Relaxed surfaces of Cu2CdGeTe2S2 (C2)

Miller indices refer to the conventional cell with roughly a = 12.6 Å, b = 5.9 Å, c = 5.9 Å, beta = 116.3°. A slab's termination, or an adsorbate's site, needn't be the most stable one. Unless it was free, the lattice is the bulk crystal's, which may come from another functional.

A (100) slab (3 Cd, 6 Cu, 3 Ge, 6 S and 6 Te atoms), relaxed in r2SCAN:
24
Lattice="5.8337 0 0 0 5.8382 0 0 0 31.2229" pbc="T T F"
Te 4.52 2.026 8.25
Cu 0.216 0.164 8.327
S 1.58 4.407 8.643
Cd 2.866 0.436 9.94
Ge 0.183 3.286 10.019
S 1.353 1.927 11.447
Te 4.487 4.656 11.618
Cu 5.783 0.74 12.814
Cu 2.837 3.035 12.791
Te 1.57 4.959 14.024
S 4.269 1.826 14.136
Ge 3.091 0.515 15.611
Cd 5.643 3.434 15.611
S 4.269 5.041 17.087
Te 1.57 1.909 17.198
Cu 5.783 0.29 18.409
Cu 2.837 3.833 18.432
Te 4.487 2.212 19.605
S 1.353 4.94 19.776
Ge 0.183 3.581 21.204
Cd 2.866 0.593 21.283
S 1.58 2.46 22.58
Cu 0.216 0.865 22.896
Te 4.52 4.842 22.973

A (100) slab (3 Cd, 6 Cu, 3 Ge, 6 S and 6 Te atoms), relaxed in r2SCAN with the first 8 atoms held:
24
Lattice="5.8337 0 0 0 5.8382 0 0 0 29.7541" pbc="T T F"
S 4.328 4.7 12.804
Te 1.625 1.565 12.93
Cu 2.912 3.485 14.145
Cu 5.829 5.786 14.143
Te 4.542 1.869 15.357
S 1.411 4.572 15.484
Cd 2.786 0.343 16.951
Ge 0.227 3.262 16.951
Te 5.039 3.817 7.31
S 0.956 2.077 7.547
Cu 2.962 2.749 8.448
Cu 0.005 0.244 8.471
Te 1.723 4.633 9.736
S 4.322 1.412 9.873
Cd 5.72 3.094 11.271
Ge 3.151 0.192 11.36
S 1.448 1.973 18.413
Te 4.571 4.703 18.542
Cu 2.947 3.04 19.737
Cu 0.125 0.707 19.782
S 4.381 1.776 21.03
Te 1.766 4.954 21.157
Cd 4.997 4.083 21.946
Ge 3.522 0.393 22.738

A (001) slab (6 Cd, 12 Cu, 6 Ge, 12 S and 12 Te atoms), relaxed in r2SCAN:
48
Lattice="5.8337 0 0 0 12.4998 0 0 0 30.1113" pbc="T T F"
Te 2.029 8.89 7.686
Te 4.425 1.663 7.847
Cd 3.466 11.452 8.194
S 4.269 5.646 8.965
Cu 3.206 3.677 9.12
Cu 0.234 9.883 9.227
S 1.256 11.864 9.51
Ge 3.143 7.505 9.651
Ge 0.112 1.292 9.904
S 1.293 3.21 10.262
S 4.335 9.343 10.49
Cu 5.623 4.941 10.614
Cu 2.899 11.114 10.979
Te 1.549 6.671 11.574
Te 4.42 0.503 11.875
Cd 2.667 2.641 12.375
Cd 5.712 8.691 12.593
Te 4.467 4.728 12.99
Te 1.553 10.863 13.206
Cu 2.782 6.486 13.909
Cu 5.772 0.205 14.066
S 1.346 1.982 14.475
S 4.21 8.164 14.604
Ge 0.138 3.877 14.95
Ge 3.055 10.072 15.162
S 1.293 5.785 15.507
S 4.263 11.968 15.636
Cu 2.855 1.245 16.046
Cu 5.698 7.464 16.203
Te 4.47 3.086 16.905
Te 1.55 9.222 17.121
Cd 2.796 5.258 17.518
Cd 5.584 11.308 17.736
Te 1.504 0.946 18.236
Te 4.465 7.279 18.537
Cu 5.816 2.836 19.132
Cu 2.707 9.008 19.498
S 1.418 4.607 19.622
S 4.21 10.739 19.849
Ge 3.029 0.158 20.207
Ge 0.226 6.444 20.46
S 4.173 2.085 20.601
Cu 3.151 4.067 20.885
Cu 0.289 10.273 20.992
S 1.352 8.303 21.147
Cd 0.549 2.498 21.917
Te 1.508 12.286 22.264
Te 4.946 5.059 22.425

A (101) slab (5 Cd, 10 Cu, 5 Ge, 10 S and 10 Te atoms), relaxed in r2SCAN:
40
Lattice="5.8337 0 0 0 15.9528 0 0 0 23.034" pbc="T T F"
Te 1.781 11.914 6.965
Te 1.576 0.486 7.209
S 1.456 7.958 7.365
S 1.373 4.212 7.459
Cu 0.587 9.905 7.844
Cd 0.345 13.987 7.937
Ge 0.514 6.117 8.069
Cu 0.224 2.444 8.156
Ge 3.042 0.343 9.325
Cu 2.679 4.08 9.315
Te 4.462 10.547 9.342
S 4.199 2.326 9.359
Cu 2.605 12.473 9.357
S 4.133 14.275 9.454
Cd 2.725 8.412 9.614
Te 4.386 6.048 9.683
Cu 5.689 14.106 11.111
S 1.297 12.309 11.289
Te 1.504 0.16 11.44
Cd 5.606 2.393 11.517
Ge 0.064 10.369 11.517
Te 1.504 4.625 11.594
S 1.297 8.429 11.745
Cu 5.689 6.632 11.923
Cd 2.725 12.326 13.42
Te 4.386 14.69 13.351
S 4.133 6.463 13.58
Cu 2.679 0.705 13.719
S 4.199 2.459 13.675
Ge 3.042 4.442 13.709
Cu 2.605 8.265 13.677
Te 4.462 10.191 13.692
Cu 0.224 2.341 14.878
Ge 0.514 14.62 14.965
Cd 0.345 6.75 15.097
Cu 0.587 10.833 15.19
S 1.373 0.573 15.575
S 1.456 12.78 15.669
Te 1.576 4.299 15.825
Te 1.781 8.824 16.069
